Relaxed structures: Im-3m Cs(110) on Pm-3m Sr3SnO(100)

3 cells of Cs(110) on 3 of Sr3SnO(100), with [1-1-1] along [010]; the film is strained by +2.0% and −3.8% in the plane and +0.8% along its normal. The learned potential PET-MAD placed the film on the substrate, for up to three pairs of terminations. DFT then relaxed up to 6 Å on each side of the interface, with the rest of the substrate held and the rest of the film rigid, and the same atoms of each slab alone.

The interface (Cs9O9Sn9Sr27), relaxed in r2SCAN+rVV10:
54
Lattice="5.1311 0 0 0 15.3932 0 0 0 38.4" pbc="T T F"
Sr 5.123 2.56 6.681
Sr 2.558 5.125 6.672
Sr 5.123 7.691 6.681
Sr 2.558 10.256 6.672
Sr 5.123 12.822 6.681
Sr 2.558 15.387 6.672
O 2.562 2.559 6.846
O 2.562 7.69 6.846
O 2.562 12.821 6.846
Sn 5.129 0 9.174
Sn 5.129 5.131 9.174
Sn 5.129 10.262 9.174
Sr 2.563 2.562 9.277
Sr 2.563 7.693 9.277
Sr 2.563 12.824 9.277
Sr 2.566 0 11.853
Sr 0 2.566 11.853
O 2.566 2.566 11.853
Sr 2.566 5.131 11.853
Sr 0 7.697 11.853
O 2.566 7.697 11.853
Sr 2.566 10.262 11.853
Sr 0 12.828 11.853
O 2.566 12.828 11.853
Sn 0 0 14.418
Sr 2.566 2.566 14.418
Sn 0 5.131 14.418
Sr 2.566 7.697 14.418
Sn 0 10.262 14.418
Sr 2.566 12.828 14.418
O 2.562 2.566 16.997
Sr 5.129 2.585 16.995
Sr 2.553 5.127 17.049
O 2.564 7.696 17.009
Sr 5.129 7.687 16.999
Sr 2.578 10.271 16.998
Sr 0 12.819 16.986
O 2.567 12.827 16.982
Sr 2.563 15.388 16.962
Sn 5.123 15.386 19.295
Sn 0.042 10.275 19.371
Sn 5.091 5.126 19.476
Sr 2.585 2.484 19.591
Sr 2.551 7.741 19.581
Sr 2.543 12.861 19.6
Cs 2.115 5.139 22.784
Cs 3.898 10.228 22.916
Cs 0.151 0.028 23.013
Cs 3.748 2.606 27.314
Cs 0.328 7.737 27.314
Cs 2.038 12.868 27.314
Cs 0.329 0.039 31.696
Cs 2.039 5.17 31.696
Cs 3.749 10.301 31.696

The strained slab of Im-3m Cs(110) alone (Cs9), relaxed in r2SCAN+rVV10:
9
Lattice="5.1311 0 0 0 15.3932 0 0 0 22.4" pbc="T T F"
Cs 0.347 0.022 6.805
Cs 2.05 5.163 6.819
Cs 3.758 10.3 6.798
Cs 3.73 2.617 11.219
Cs 0.31 7.748 11.219
Cs 2.02 12.879 11.219
Cs 0.311 0.05 15.602
Cs 2.021 5.181 15.602
Cs 3.731 10.312 15.602

The interface (Cs9O9Sn9Sr27), relaxed in r2SCAN+rVV10:
54
Lattice="5.1311 0 0 0 15.3932 0 0 0 40.32" pbc="T T F"
Sr 2.561 2.565 7.327
Sr 2.561 7.697 7.327
Sr 2.561 12.827 7.327
Sn 5.126 0.001 7.686
Sn 5.126 5.132 7.686
Sn 5.126 10.263 7.686
O 2.562 2.564 10.034
O 2.562 7.695 10.034
O 2.562 12.826 10.034
Sr 2.563 0.001 10.068
Sr 5.128 2.568 10.07
Sr 2.563 5.132 10.068
Sr 5.128 7.699 10.07
Sr 2.563 10.263 10.068
Sr 5.128 12.83 10.07
Sn 0 0 12.669
Sr 2.566 2.566 12.669
Sn 0 5.131 12.669
Sr 2.566 7.697 12.669
Sn 0 10.262 12.669
Sr 2.566 12.828 12.669
Sr 2.566 0 15.234
Sr 0 2.566 15.234
O 2.566 2.566 15.234
Sr 2.566 5.131 15.234
Sr 0 7.697 15.234
O 2.566 7.697 15.234
Sr 2.566 10.262 15.234
Sr 0 12.828 15.234
O 2.566 12.828 15.234
Sr 2.567 2.565 17.801
Sr 2.568 7.698 17.802
Sr 2.563 12.828 17.801
Sn 0 0.001 17.863
Sn 0.002 5.132 17.863
Sn 0.001 10.263 17.864
O 2.568 2.566 20.253
O 2.572 7.697 20.256
O 2.563 12.829 20.254
Sr 2.566 0.003 20.39
Sr 0.002 2.567 20.391
Sr 2.568 5.13 20.389
Sr 0.005 7.697 20.383
Sr 2.567 10.263 20.394
Sr 5.126 12.831 20.381
Cs 2.59 2.563 24.21
Cs 2.68 7.662 24.171
Cs 2.451 12.86 24.175
Cs 0.931 5.094 28.628
Cs 2.642 10.225 28.628
Cs 4.352 15.356 28.628
Cs 2.643 2.527 33.011
Cs 4.353 7.658 33.011
Cs 0.933 12.79 33.011
